Relaxed crystal structures

SnS (Pnma), relaxed in HSE06:
{"group": "Pnma", "cell": {"a": 11.37, "b": 3.981, "c": 4.442}, "sites": [["Sn", "4c", 0.122, 0.25, 0.1272], ["S", "4c", 0.8483, 0.25, 0.486]]}

SnS (Cmcm), relaxed in HSE06:
{"group": "Cmcm", "cell": {"a": 4.08, "b": 11.788, "c": 4.084}, "sites": [["Sn", "4c", 0, 0.1277, 0.25], ["S", "4c", 0, 0.3449, 0.25]]}

Ca3SnS4 (Pm-3m), relaxed in HSE06:
{"group": "Pm-3m", "cell": {"a": 5.736}, "sites": [["Sn", "1a", 0, 0, 0], ["Ca", "3c", 0, 0.5, 0.5], ["S", "3d", 0.5, 0, 0], ["S", "1b", 0.5, 0.5, 0.5]]}

SnS (Fm-3m), relaxed in HSE06:
{"group": "Fm-3m", "cell": {"a": 5.792}, "sites": [["Sn", "4a", 0, 0, 0], ["S", "4b", 0.5, 0.5, 0.5]]}

CaSnSe2 (R-3m), relaxed in HSE06:
{"group": "R-3m", "cell": {"a": 4.237, "c": 20.958}, "sites": [["Ca", "3a", 0, 0, 0], ["Sn", "3b", 0, 0, 0.5], ["Se", "6c", 0, 0, 0.2522]]}

Sr4SnS5 (I4/mmm), relaxed in HSE06:
{"group": "I4/mmm", "cell": {"a": 4.237, "c": 30.025}, "sites": [["Sr", "4e", 0, 0, 0.1997], ["Sr", "4e", 0, 0, 0.4016], ["Sn", "2a", 0, 0, 0], ["S", "2b", 0, 0, 0.5], ["S", "4e", 0, 0, 0.0986], ["S", "4e", 0, 0, 0.3004]]}

Ba4SnS5 (I4/mmm), relaxed in HSE06:
{"group": "I4/mmm", "cell": {"a": 4.465, "c": 31.488}, "sites": [["Ba", "4e", 0, 0, 0.1988], ["Ba", "4e", 0, 0, 0.4038], ["Sn", "2a", 0, 0, 0], ["S", "2b", 0, 0, 0.5], ["S", "4e", 0, 0, 0.095], ["S", "4e", 0, 0, 0.3006]]}

Sr4SnS5 (I4), relaxed in HSE06:
{"group": "I4", "cell": {"a": 9.497, "c": 6.018}, "sites": [["Sn", "2a", 0, 0, 0.035], ["S", "2a", 0, 0, 0.47], ["Sr", "8c", 0.2005, 0.3984, 0.023], ["S", "8c", 0.2006, 0.4002, 0.5248]]}

Sr4SnS5 (Imm2), relaxed in HSE06:
{"group": "Imm2", "cell": {"a": 4.231, "b": 30.007, "c": 4.274}, "sites": [["Sn", "2a", 0, 0, 0.035], ["S", "2b", 0, 0.5, 0.9341], ["Sr", "4d", 0, 0.1998, 0.0291], ["Sr", "4d", 0, 0.4015, 0.0265], ["S", "4d", 0, 0.099, 0.0295], ["S", "4d", 0, 0.3004, 0.0289]]}

Ca4GeS5 (I4/mmm), relaxed in HSE06:
{"group": "I4/mmm", "cell": {"a": 3.991, "c": 28.316}, "sites": [["Ca", "4e", 0, 0, 0.1995], ["Ca", "4e", 0, 0, 0.4017], ["Ge", "2a", 0, 0, 0], ["S", "2b", 0, 0, 0.5], ["S", "4e", 0, 0, 0.0979], ["S", "4e", 0, 0, 0.3004]]}

Ca4GeS5 (Imm2), relaxed in HSE06:
{"group": "Imm2", "cell": {"a": 3.976, "b": 28.353, "c": 4.037}, "sites": [["Ge", "2a", 0, 0, 0.045], ["S", "2b", 0, 0.5, 0.9318], ["Ca", "4d", 0, 0.1997, 0.0199], ["Ca", "4d", 0, 0.4012, 0.0157], ["S", "4d", 0, 0.0985, 0.0181], ["S", "4d", 0, 0.3003, 0.0198]]}
